Relaxed structures: BaSrAu4

One point defect at a time was put into BaSrAu4: Sr vacancy; Sr-on-Ba antisite; Au vacancy. The perfect cell has 24 atoms. Its lattice was held, and the atoms relaxed.

BaSrAu4 (P6/mmm), relaxed in PBEsol:
{"group": "P6/mmm", "cell": {"a": 4.76, "c": 7.865}, "sites": [["Au", "4h", "1/3", "2/3", 0.2708], ["Ba", "1a", 0, 0, 0], ["Sr", "1b", 0, 0, 0.5]]}

BaSrAu4 (P6/mmm), relaxed in r2SCAN+D4:
{"group": "P6/mmm", "cell": {"a": 4.796, "c": 7.951}, "sites": [["Au", "4h", "1/3", "2/3", 0.2703], ["Ba", "1a", 0, 0, 0], ["Sr", "1b", 0, 0, 0.5]]}

A neutral Sr vacancy in BaSrAu4 (P6/mmm), 24-atom cell, relaxed in r2SCAN:
{"group": "Fmmm", "cell": {"a": 9.611, "b": 16.081, "c": 16.647}, "sites": [["Au", "16m", 0, 0.1142, 0.1662], ["Au", "16m", 0, 0.1142, 0.3334], ["Au", "32p", 0.2499, 0.1152, 0.0831], ["Ba", "8f", 0.25, 0.25, 0.25], ["Ba", "8h", 0, 0.2444, 0], ["Sr", "4b", 0, 0, 0.5], ["Sr", "8d", 0.25, 0, 0.25]]}

A neutral Sr vacancy in BaSrAu4 (P6/mmm), 24-atom cell, relaxed in PBEsol:
{"group": "Fmmm", "cell": {"a": 9.52, "b": 15.731, "c": 16.489}, "sites": [["Au", "16m", 0, 0.1121, 0.166], ["Au", "16m", 0, 0.1146, 0.3334], ["Au", "32p", 0.2498, 0.1133, 0.0831], ["Ba", "8f", 0.25, 0.25, 0.25], ["Ba", "8h", 0, 0.2441, 0], ["Sr", "4b", 0, 0, 0.5], ["Sr", "8d", 0.25, 0, 0.25]]}

A neutral Sr vacancy in BaSrAu4 (P6/mmm), 24-atom cell, relaxed in r2SCAN+D4:
{"group": "Fmmm", "cell": {"a": 9.593, "b": 15.901, "c": 16.615}, "sites": [["Au", "16m", 0, 0.113, 0.166], ["Au", "16m", 0, 0.1145, 0.3334], ["Au", "32p", 0.2497, 0.1141, 0.083], ["Ba", "8f", 0.25, 0.25, 0.25], ["Ba", "8h", 0, 0.2439, 0], ["Sr", "4b", 0, 0, 0.5], ["Sr", "8d", 0.25, 0, 0.25]]}

A neutral Sr-on-Ba antisite in BaSrAu4 (P6/mmm), 24-atom cell, relaxed in r2SCAN:
{"group": "Fmmm", "cell": {"a": 9.611, "b": 16.081, "c": 16.647}, "sites": [["Au", "16m", 0, 0.1319, 0.1661], ["Au", "16m", 0, 0.1357, 0.3334], ["Au", "32p", 0.2492, 0.1316, 0.083], ["Ba", "4b", 0, 0, 0.5], ["Ba", "8d", 0.25, 0, 0.25], ["Sr", "4a", 0, 0, 0], ["Sr", "8f", 0.25, 0.25, 0.25], ["Sr", "8h", 0, 0.2489, 0]]}

A neutral Sr-on-Ba antisite in BaSrAu4 (P6/mmm), 24-atom cell, relaxed in PBEsol:
{"group": "Fmmm", "cell": {"a": 9.52, "b": 15.731, "c": 16.489}, "sites": [["Au", "16m", 0, 0.1324, 0.1662], ["Au", "16m", 0, 0.136, 0.3334], ["Au", "32p", 0.2493, 0.132, 0.083], ["Ba", "4b", 0, 0, 0.5], ["Ba", "8d", 0.25, 0, 0.25], ["Sr", "4a", 0, 0, 0], ["Sr", "8f", 0.25, 0.25, 0.25], ["Sr", "8h", 0, 0.2491, 0]]}

A neutral Sr-on-Ba antisite in BaSrAu4 (P6/mmm), 24-atom cell, relaxed in r2SCAN+D4:
{"group": "Fmmm", "cell": {"a": 9.593, "b": 15.901, "c": 16.615}, "sites": [["Au", "16m", 0, 0.132, 0.1661], ["Au", "16m", 0, 0.1359, 0.3334], ["Au", "32p", 0.2492, 0.1317, 0.083], ["Ba", "4b", 0, 0, 0.5], ["Ba", "8d", 0.25, 0, 0.25], ["Sr", "4a", 0, 0, 0], ["Sr", "8f", 0.25, 0.25, 0.25], ["Sr", "8h", 0, 0.249, 0]]}

A neutral Au vacancy in BaSrAu4 (P6/mmm), 24-atom cell, relaxed in r2SCAN:
23
Lattice="-4.8055 0 -8.0404 4.8055 0 -8.0404 4.8055 -8.3233 0" pbc="T T T"
Ba 0 -0.007 -16.066
Sr 4.805 -8.286 -12.081
Sr 2.429 -4.182 -12.079
Au 0 -2.774 -10.251
Au 2.401 -6.939 -10.201
Au 7.21 -6.939 -10.201
Au 0 -5.548 -10.218
Au 4.805 -2.771 -10.202
Au -2.402 -1.386 -10.222
Au 2.402 -1.386 -10.222
Au 4.805 -5.548 -10.14
Ba -2.394 -4.152 -8.019
Ba 2.394 -4.152 -8.019
Ba 0 -0.017 -8.019
Au 2.319 -6.887 -5.892
Au 7.292 -6.887 -5.892
Au 4.805 -5.548 -5.879
Au 0 -2.87 -5.877
Au 4.805 -2.776 -5.856
Au -2.406 -1.388 -5.864
Au 2.406 -1.388 -5.864
Sr 4.805 -8.319 -4.043
Sr 2.376 -4.182 -4.039

A neutral Au vacancy in BaSrAu4 (P6/mmm), 24-atom cell, relaxed in PBEsol:
23
Lattice="-4.76 0 -7.8653 4.76 0 -7.8653 4.76 -8.2445 0" pbc="T T T"
Sr 4.76 -8.164 -11.819
Sr 2.42 -4.176 -11.817
Au 0 -2.747 -10.094
Au 0 -5.493 -10.004
Au 4.76 -2.746 -10.001
Au -2.379 -1.373 -10.044
Au 2.379 -1.373 -10.044
Au 2.376 -6.873 -9.949
Au 7.144 -6.873 -9.949
Au 4.76 -5.496 -9.863
Ba 4.76 -0.033 -7.855
Ba -2.365 -4.088 -7.845
Ba 2.365 -4.088 -7.845
Ba 0 -0.043 -7.845
Au 2.325 -6.838 -5.794
Au 7.195 -6.838 -5.794
Au 4.76 -5.485 -5.769
Au 0 -2.809 -5.721
Au 4.76 -2.751 -5.673
Au -2.393 -1.38 -5.697
Au 2.393 -1.38 -5.697
Sr 4.76 -8.215 -3.957
Sr 2.34 -4.176 -3.951

A neutral Au vacancy in BaSrAu4 (P6/mmm), 24-atom cell, relaxed in r2SCAN+D4:
23
Lattice="-4.7963 0 -7.9507 4.7963 0 -7.9507 4.7963 -8.3074 0" pbc="T T T"
Ba 0 -0.007 -15.887
Sr 4.796 -8.259 -11.946
Sr 2.433 -4.181 -11.944
Au 0 -2.768 -10.152
Au 2.396 -6.925 -10.083
Au 7.196 -6.925 -10.083
Au 0 -5.537 -10.111
Au 4.796 -2.766 -10.089
Au -2.397 -1.384 -10.116
Au 2.397 -1.384 -10.116
Au 4.796 -5.538 -10.018
Ba -2.383 -4.141 -7.93
Ba 2.383 -4.141 -7.93
Ba 0 -0.023 -7.929
Au 2.306 -6.869 -5.831
Au 7.286 -6.869 -5.831
Au 4.796 -5.539 -5.813
Au 0 -2.874 -5.807
Au 4.796 -2.771 -5.78
Au -2.399 -1.384 -5.79
Au 2.399 -1.384 -5.79
Sr 4.796 -8.301 -3.999
Sr 2.364 -4.181 -3.993
